Relaxed structures: Fm-3m DyH2(111) on Fm-3m Al(111)

4 cells of DyH2(111) on 7 of Al(111), with [01-1] along [2-31]; the film is strained by +1.8% and +1.8% in the plane and −0.5% along its normal. The learned potential PET-MAD placed the film on the substrate, for up to three pairs of terminations. DFT then relaxed up to 6 Å on each side of the interface, with the rest of the substrate held and the rest of the film rigid, and the same atoms of each slab alone.

The interface (42 Al, 16 Dy and 32 H atoms), relaxed in r2SCAN+rVV10:
90
Lattice="-1.4063 7.3076 0 -5.6254 -4.8717 0 0 0 38.4" pbc="T T F"
Al -5.627 -1.633 7.176
Al -2.814 -1.633 7.176
Al -4.221 0.803 7.176
Al -1.408 0.803 7.176
Al -5.627 3.239 7.176
Al -2.814 3.239 7.176
Al -1.408 5.675 7.176
Al -5.624 -3.252 9.495
Al -4.217 -0.816 9.495
Al -1.405 -0.816 9.495
Al -5.624 1.62 9.495
Al -2.811 1.62 9.495
Al -4.217 4.056 9.495
Al -1.405 4.056 9.495
Al -4.219 -2.436 11.791
Al -5.625 0 11.791
Al -2.813 0 11.791
Al 0 0 11.791
Al -4.219 2.436 11.791
Al -1.406 2.436 11.791
Al -2.813 4.872 11.791
Al -5.625 -1.624 14.088
Al -2.813 -1.624 14.088
Al -4.219 0.812 14.088
Al -1.406 0.812 14.088
Al -5.625 3.248 14.088
Al -2.813 3.248 14.088
Al -1.406 5.684 14.088
Al -4.219 -0.818 16.438
Al -1.421 -0.771 16.358
Al -5.635 1.614 16.441
Al -2.821 1.625 16.442
Al -4.253 4.028 16.36
Al -1.373 4.042 16.357
Al -5.63 -3.246 16.47
Al -2.816 4.875 18.4
Al -4.168 -2.582 18.78
Al -2.898 -0.129 18.773
Al -0.164 0.038 18.777
Al -5.708 0.152 18.786
Al -4.065 2.432 18.777
Al -1.307 2.569 18.791
H -3.558 -2.83 21.179
H -0.696 -0.384 21.179
H -1.412 3.219 21.152
Dy -2.827 4.874 21.346
Dy -4.932 -1.196 21.433
Dy -2.143 1.213 21.433
Dy -5.624 2.426 21.434
H -4.234 0.814 21.84
H -5.642 -3.243 22.205
H -2.789 -0.856 22.205
H -6.401 0.397 22.205
H -3.507 2.901 22.206
H -4.934 -1.209 23.683
H -2.123 1.225 23.683
H -5.635 2.445 23.683
H -2.826 4.882 23.662
Dy -5.639 -3.237 24.453
Dy -2.812 -0.821 24.461
Dy -6.363 0.411 24.46
Dy -3.517 2.871 24.46
H -3.533 -2.835 25.126
H -0.715 -0.391 25.128
H -4.231 0.822 25.126
H -1.414 3.254 25.128
H -5.638 -3.237 26.65
H -2.826 -0.802 26.65
H -6.341 0.416 26.65
H -3.529 2.852 26.65
Dy -3.526 -2.832 27.38
Dy -0.713 -0.396 27.38
Dy -4.229 0.822 27.38
Dy -1.416 3.258 27.38
H -4.936 -1.206 28.133
H -2.123 1.23 28.133
H -5.639 2.448 28.133
H -2.826 4.883 28.133
H -3.532 -2.831 29.675
H -0.72 -0.396 29.675
H -4.236 0.822 29.675
H -1.423 3.258 29.675
Dy -4.935 -1.204 30.323
Dy -2.122 1.232 30.323
Dy -5.638 2.45 30.323
Dy -2.826 4.885 30.323
H -5.643 -3.225 31.234
H -2.83 -0.789 31.234
H -6.346 0.429 31.234
H -3.533 2.865 31.234

The strained slab of Fm-3m DyH2(111) alone (16 Dy and 32 H atoms), relaxed in r2SCAN+rVV10:
48
Lattice="-1.4063 7.3076 0 -5.6254 -4.8717 0 0 0 24" pbc="T T F"
H -3.523 -2.832 6.743
H -0.711 -0.396 6.743
H -4.227 0.822 6.743
H -1.414 3.258 6.743
Dy -4.929 -1.208 7.665
Dy -2.117 1.228 7.665
Dy -5.633 2.446 7.665
Dy -2.82 4.882 7.665
H -5.633 -3.238 8.252
H -2.82 -0.802 8.252
H -6.336 0.416 8.252
H -3.524 2.852 8.252
H -4.93 -1.21 9.812
H -2.117 1.226 9.812
H -5.633 2.444 9.812
H -2.82 4.88 9.812
Dy -5.633 -3.241 10.523
Dy -2.821 -0.805 10.523
Dy -6.337 0.413 10.523
Dy -3.524 2.849 10.523
H -3.522 -2.832 11.275
H -0.71 -0.396 11.275
H -4.226 0.822 11.275
H -1.413 3.258 11.275
H -5.634 -3.241 12.759
H -2.821 -0.805 12.759
H -6.337 0.413 12.759
H -3.524 2.849 12.759
Dy -3.521 -2.836 13.488
Dy -0.709 -0.4 13.488
Dy -4.225 0.818 13.488
Dy -1.412 3.254 13.488
H -4.931 -1.21 14.242
H -2.119 1.226 14.242
H -5.635 2.444 14.242
H -2.822 4.88 14.242
H -3.528 -2.835 15.784
H -0.715 -0.399 15.784
H -4.231 0.819 15.784
H -1.418 3.255 15.784
Dy -4.931 -1.208 16.431
Dy -2.118 1.228 16.431
Dy -5.634 2.446 16.431
Dy -2.821 4.882 16.431
H -5.638 -3.229 17.343
H -2.826 -0.793 17.343
H -6.341 0.425 17.343
H -3.529 2.861 17.343
